Relaxed surfaces of Pr4Ni25 (P6/mmm)

Miller indices refer to the conventional cell with roughly a = 4.9 Å, c = 19.6 Å. A slab's termination, or an adsorbate's site, needn't be the most stable one. Unless it was free, the lattice is the bulk crystal's, which may come from another functional.

A (10-10) slab (50 Ni and 8 Pr atoms, net moment 23.1 μB), relaxed in RPBE with the first 24 atoms held:
58
Lattice="5.0125 0 0 0 19.935 0 0 0 22.795" pbc="T T F"
Ni 1.253 1.947 9.95
Ni 3.759 1.947 9.95
Ni 1.253 5.948 9.95
Ni 3.759 5.948 9.95
Ni 1.253 9.968 9.95
Ni 3.759 9.968 9.95
Ni 1.253 13.987 9.95
Ni 3.759 13.987 9.95
Ni 1.253 17.988 9.95
Ni 3.759 17.988 9.95
Ni 0 0 10.674
Ni 0 3.96 10.674
Ni 0 7.961 10.674
Ni 0 11.974 10.674
Ni 0 15.975 10.674
Ni 0 1.947 12.121
Pr 2.506 3.814 12.121
Ni 0 5.948 12.121
Pr 2.506 7.935 12.121
Ni 0 9.968 12.121
Pr 2.506 12 12.121
Ni 0 13.987 12.121
Pr 2.506 16.121 12.121
Ni 0 17.988 12.121
Pr 0 7.924 7.83
Pr 0 12.011 7.83
Pr 0 3.784 7.876
Ni 2.506 5.927 7.868
Ni 2.506 9.968 7.867
Ni 2.506 14.009 7.868
Pr 0 16.151 7.876
Ni 2.506 1.195 8.166
Ni 2.506 18.74 8.166
Ni 2.506 3.904 9.148
Ni 2.506 16.031 9.148
Ni 2.506 7.954 9.189
Ni 2.506 11.981 9.189
Ni 2.506 0 10.59
Ni 2.506 0 13.039
Ni 0 0 13.399
Ni 0 7.932 13.933
Ni 0 12.003 13.933
Ni 0 3.863 13.954
Ni 0 16.072 13.954
Ni 1.296 1.829 14.187
Ni 3.717 1.829 14.187
Ni 1.28 5.894 14.219
Ni 3.732 5.894 14.219
Ni 1.281 9.968 14.22
Ni 3.732 9.968 14.22
Ni 1.28 14.041 14.219
Ni 3.732 14.041 14.219
Ni 1.296 18.106 14.187
Ni 3.717 18.106 14.187
Ni 2.506 7.931 14.83
Ni 2.506 12.005 14.83
Ni 2.506 3.868 14.852
Ni 2.506 16.067 14.852

A (10-10) slab (50 Ni and 8 Pr atoms, net moment 23 μB), relaxed in RPBE with the first 29 atoms held:
58
Lattice="5.0125 0 0 0 19.935 0 0 0 22.795" pbc="T T F"
Pr 0 3.784 6.626
Ni 2.506 5.927 6.618
Pr 0 7.924 6.58
Ni 2.506 9.968 6.617
Pr 0 12.011 6.58
Ni 2.506 14.009 6.618
Pr 0 16.151 6.626
Ni 2.506 1.195 6.916
Ni 2.506 18.74 6.916
Ni 2.506 3.904 7.898
Ni 2.506 7.954 7.939
Ni 2.506 11.981 7.939
Ni 2.506 16.031 7.898
Ni 1.253 1.947 8.7
Ni 3.759 1.947 8.7
Ni 1.253 5.948 8.7
Ni 3.759 5.948 8.7
Ni 1.253 9.968 8.7
Ni 3.759 9.968 8.7
Ni 1.253 13.987 8.7
Ni 3.759 13.987 8.7
Ni 1.253 17.988 8.7
Ni 3.759 17.988 8.7
Ni 2.506 0 9.34
Ni 0 0 9.424
Ni 0 3.96 9.424
Ni 0 7.961 9.424
Ni 0 11.974 9.424
Ni 0 15.975 9.424
Ni 0 2.046 10.84
Ni 0 17.889 10.84
Pr 2.506 3.832 10.883
Ni 0 5.94 10.91
Pr 2.506 7.937 10.895
Ni 0 9.968 10.91
Pr 2.506 11.998 10.895
Ni 0 13.995 10.91
Pr 2.506 16.103 10.883
Ni 2.506 0 11.752
Ni 0 0 11.981
Ni 0 3.844 12.737
Ni 0 7.925 12.72
Ni 0 12.01 12.72
Ni 0 16.091 12.737
Ni 1.288 1.791 12.905
Ni 3.724 1.791 12.905
Ni 1.288 18.144 12.905
Ni 3.724 18.144 12.905
Ni 1.281 5.88 13.003
Ni 3.731 5.88 13.003
Ni 1.28 9.968 13.001
Ni 3.732 9.968 13.001
Ni 1.281 14.055 13.003
Ni 3.731 14.055 13.003
Ni 2.506 3.829 13.599
Ni 2.506 7.924 13.6
Ni 2.506 12.011 13.6
Ni 2.506 16.106 13.599

A (10-10) slab (50 Ni and 8 Pr atoms, net moment 23 μB), relaxed in RPBE with the first 29 atoms held:
58
Lattice="5.0125 0 0 0 19.935 0 0 0 22.795" pbc="T T F"
Ni 2.506 3.868 6.693
Ni 2.506 7.931 6.715
Ni 2.506 12.005 6.715
Ni 2.506 16.067 6.693
Ni 1.28 5.894 7.326
Ni 3.732 5.894 7.326
Ni 1.281 9.968 7.325
Ni 3.732 9.968 7.325
Ni 1.28 14.041 7.326
Ni 3.732 14.041 7.326
Ni 1.296 1.829 7.358
Ni 3.717 1.829 7.358
Ni 1.296 18.106 7.358
Ni 3.717 18.106 7.358
Ni 0 3.863 7.591
Ni 0 7.932 7.612
Ni 0 12.003 7.612
Ni 0 16.072 7.591
Ni 0 0 8.146
Ni 2.506 0 8.506
Ni 0 1.947 9.424
Pr 2.506 3.814 9.424
Ni 0 5.948 9.424
Pr 2.506 7.935 9.424
Ni 0 9.968 9.424
Pr 2.506 12 9.424
Ni 0 13.987 9.424
Pr 2.506 16.121 9.424
Ni 0 17.988 9.424
Ni 0 0 10.783
Ni 0 3.977 10.918
Ni 0 15.958 10.918
Ni 2.506 0 10.984
Ni 0 7.945 10.953
Ni 0 11.99 10.953
Ni 1.221 1.975 11.538
Ni 3.791 1.975 11.538
Ni 1.221 17.96 11.538
Ni 3.791 17.96 11.538
Ni 1.248 5.924 11.642
Ni 3.765 5.924 11.642
Ni 1.241 9.968 11.624
Ni 3.771 9.968 11.624
Ni 1.248 14.011 11.642
Ni 3.765 14.011 11.642
Ni 2.506 3.879 12.42
Ni 2.506 7.945 12.373
Ni 2.506 11.99 12.373
Ni 2.506 16.056 12.42
Ni 2.506 1.208 13.307
Ni 2.506 18.727 13.307
Pr 0 3.748 13.694
Ni 2.506 5.911 13.71
Ni 2.506 9.968 13.695
Ni 2.506 14.024 13.71
Pr 0 16.187 13.694
Pr 0 7.914 13.76
Pr 0 12.021 13.76

A (10-10) slab with C added as an adsorbate (1 C, 50 Ni and 8 Pr atoms, net moment 21.7 μB), relaxed in RPBE with the first 29 atoms held:
59
Lattice="5.0125 0 0 0 19.935 0 0 0 22.795" pbc="T T F"
Ni 2.506 3.868 6.693
Ni 2.506 7.931 6.715
Ni 2.506 12.005 6.715
Ni 2.506 16.067 6.693
Ni 1.28 5.894 7.326
Ni 3.732 5.894 7.326
Ni 1.281 9.968 7.325
Ni 3.732 9.968 7.325
Ni 1.28 14.041 7.326
Ni 3.732 14.041 7.326
Ni 1.296 1.829 7.358
Ni 3.717 1.829 7.358
Ni 1.296 18.106 7.358
Ni 3.717 18.106 7.358
Ni 0 3.863 7.591
Ni 0 7.932 7.612
Ni 0 12.003 7.612
Ni 0 16.072 7.591
Ni 0 0 8.146
Ni 2.506 0 8.506
Ni 0 1.947 9.424
Pr 2.506 3.814 9.424
Ni 0 5.948 9.424
Pr 2.506 7.935 9.424
Ni 0 9.968 9.424
Pr 2.506 12 9.424
Ni 0 13.987 9.424
Pr 2.506 16.121 9.424
Ni 0 17.988 9.424
Ni 2.506 19.825 10.704
Ni 0 19.915 10.792
Ni 0 7.936 10.949
Ni 0 11.972 10.941
Ni 0 3.928 10.954
Ni 0 16.004 10.996
Ni 1.215 1.884 11.628
Ni 3.798 1.884 11.628
Ni 1.243 5.909 11.638
Ni 3.77 5.909 11.638
Ni 1.24 9.956 11.618
Ni 3.772 9.956 11.618
Ni 1.24 13.988 11.624
Ni 3.772 13.988 11.624
Ni 1.246 18.031 11.714
Ni 3.767 18.031 11.714
Ni 2.506 7.939 12.357
Ni 2.506 11.969 12.363
Ni 2.506 15.973 12.356
Ni 2.506 3.902 12.48
Ni 2.506 0.247 13.04
C 2.506 2.1 12.974
Pr 0 3.743 13.713
Ni 2.506 5.936 13.71
Ni 2.506 9.949 13.689
Ni 2.506 13.985 13.702
Pr 0 7.902 13.759
Pr 0 11.974 13.755
Pr 0 16.054 13.79
Ni 2.506 17.898 13.779

A (10-10) slab with C added as an adsorbate (1 C, 50 Ni and 8 Pr atoms, net moment 21.5 μB), relaxed in RPBE with the first 29 atoms held:
59
Lattice="5.0125 0 0 0 19.935 0 0 0 22.795" pbc="T T F"
Pr 0 3.784 6.626
Ni 2.506 5.927 6.618
Pr 0 7.924 6.58
Ni 2.506 9.968 6.617
Pr 0 12.011 6.58
Ni 2.506 14.009 6.618
Pr 0 16.151 6.626
Ni 2.506 1.195 6.916
Ni 2.506 18.74 6.916
Ni 2.506 3.904 7.898
Ni 2.506 7.954 7.939
Ni 2.506 11.981 7.939
Ni 2.506 16.031 7.898
Ni 1.253 1.947 8.7
Ni 3.759 1.947 8.7
Ni 1.253 5.948 8.7
Ni 3.759 5.948 8.7
Ni 1.253 9.968 8.7
Ni 3.759 9.968 8.7
Ni 1.253 13.987 8.7
Ni 3.759 13.987 8.7
Ni 1.253 17.988 8.7
Ni 3.759 17.988 8.7
Ni 2.506 0 9.34
Ni 0 0 9.424
Ni 0 3.96 9.424
Ni 0 7.961 9.424
Ni 0 11.974 9.424
Ni 0 15.975 9.424
Pr 2.506 3.756 10.923
Ni 0 5.925 10.918
Pr 2.506 7.918 10.894
Ni 0 9.968 10.913
Pr 2.506 12.017 10.894
Ni 0 14.01 10.918
Pr 2.506 16.179 10.923
Ni 0 2.038 10.957
Ni 0 17.897 10.957
Ni 1.294 0 11.402
Ni 3.718 0 11.402
Ni 0 7.886 12.721
Ni 0 12.049 12.721
C 2.506 0 12.942
Ni 0 3.697 12.864
Ni 0 16.238 12.864
Ni 1.275 5.797 13.014
Ni 3.738 5.797 13.014
Ni 1.277 9.968 13.002
Ni 3.735 9.968 13.002
Ni 1.275 14.138 13.014
Ni 3.738 14.138 13.014
Ni 1.281 1.564 13.153
Ni 3.731 1.564 13.153
Ni 1.281 18.371 13.153
Ni 3.731 18.371 13.153
Ni 2.506 3.702 13.601
Ni 2.506 7.88 13.574
Ni 2.506 12.055 13.574
Ni 2.506 16.233 13.601

A (10-10) slab (50 Ni and 8 Pr atoms, net moment 23.4 μB), relaxed in RPBE with the first 29 atoms held:
58
Lattice="5.0125 0 0 0 19.935 0 0 0 22.795" pbc="T T F"
Ni 2.506 3.868 6.693
Ni 2.506 7.931 6.715
Ni 2.506 12.005 6.715
Ni 2.506 16.067 6.693
Ni 1.28 5.894 7.326
Ni 3.732 5.894 7.326
Ni 1.281 9.968 7.325
Ni 3.732 9.968 7.325
Ni 1.28 14.041 7.326
Ni 3.732 14.041 7.326
Ni 1.296 1.829 7.358
Ni 3.717 1.829 7.358
Ni 1.296 18.106 7.358
Ni 3.717 18.106 7.358
Ni 0 3.863 7.591
Ni 0 7.932 7.612
Ni 0 12.003 7.612
Ni 0 16.072 7.591
Ni 0 0 8.146
Ni 2.506 0 8.506
Ni 0 1.947 9.424
Pr 2.506 3.814 9.424
Ni 0 5.948 9.424
Pr 2.506 7.935 9.424
Ni 0 9.968 9.424
Pr 2.506 12 9.424
Ni 0 13.987 9.424
Pr 2.506 16.121 9.424
Ni 0 17.988 9.424
Ni 2.506 19.919 10.696
Ni 0 -0.002 10.802
Ni 0 3.928 10.948
Ni 0 7.945 10.94
Ni 0 11.971 10.939
Ni 0 16.015 11.003
Ni 1.262 1.9 11.645
Ni 3.751 1.9 11.645
Ni 1.242 5.926 11.628
Ni 3.771 5.926 11.628
Ni 1.241 9.957 11.62
Ni 3.771 9.957 11.62
Ni 1.239 13.989 11.619
Ni 3.774 13.989 11.619
Ni 1.254 18.052 11.694
Ni 3.759 18.052 11.694
Ni 2.506 3.907 12.338
Ni 2.506 15.971 12.332
Ni 2.506 7.937 12.37
Ni 2.506 11.974 12.363
Ni 2.506 0.147 12.948
Pr 0 3.833 13.667
Ni 2.506 5.894 13.696
Ni 2.506 9.956 13.691
Ni 2.506 13.993 13.696
Pr 0 7.916 13.755
Pr 0 11.983 13.752
Pr 0 16.083 13.784
Ni 2.506 17.861 13.771

A (10-10) slab with O added as an adsorbate (50 Ni, 1 O and 8 Pr atoms, net moment 23.8 μB), relaxed in RPBE with the first 29 atoms held:
59
Lattice="5.0125 0 0 0 19.935 0 0 0 22.795" pbc="T T F"
Ni 2.506 3.868 6.693
Ni 2.506 7.931 6.715
Ni 2.506 12.005 6.715
Ni 2.506 16.067 6.693
Ni 1.28 5.894 7.326
Ni 3.732 5.894 7.326
Ni 1.281 9.968 7.325
Ni 3.732 9.968 7.325
Ni 1.28 14.041 7.326
Ni 3.732 14.041 7.326
Ni 1.296 1.829 7.358
Ni 3.717 1.829 7.358
Ni 1.296 18.106 7.358
Ni 3.717 18.106 7.358
Ni 0 3.863 7.591
Ni 0 7.932 7.612
Ni 0 12.003 7.612
Ni 0 16.072 7.591
Ni 0 0 8.146
Ni 2.506 0 8.506
Ni 0 1.947 9.424
Pr 2.506 3.814 9.424
Ni 0 5.948 9.424
Pr 2.506 7.935 9.424
Ni 0 9.968 9.424
Pr 2.506 12 9.424
Ni 0 13.987 9.424
Pr 2.506 16.121 9.424
Ni 0 17.988 9.424
Ni 2.489 0.011 10.729
Ni 5.001 0 10.654
Ni 0.001 11.991 10.945
Ni 5.011 3.884 11.035
Ni 5.005 7.948 10.969
Ni 5.009 16.039 10.982
Ni 1.275 5.925 11.538
Ni 1.239 9.963 11.615
Ni 3.762 9.976 11.614
Ni 1.238 14.021 11.621
Ni 3.769 14.02 11.623
Ni 3.794 5.914 11.689
Ni 1.236 1.84 11.796
Ni 3.749 1.831 11.767
Ni 1.242 18.091 11.764
Ni 3.751 18.094 11.763
Ni 2.502 3.876 12.263
Ni 2.533 7.953 12.331
Ni 2.501 16.047 12.318
Ni 2.501 12.003 12.367
Ni 2.494 19.918 13.039
Ni 5 19.926 12.974
Ni 2.357 5.867 13.671
Ni 2.485 9.97 13.675
Pr 5.009 12.007 13.748
Ni 2.5 14.059 13.682
Pr 5.006 16.119 13.701
Pr 4.997 3.965 13.857
Pr 0.03 7.797 13.88
O 0.852 5.843 14.841
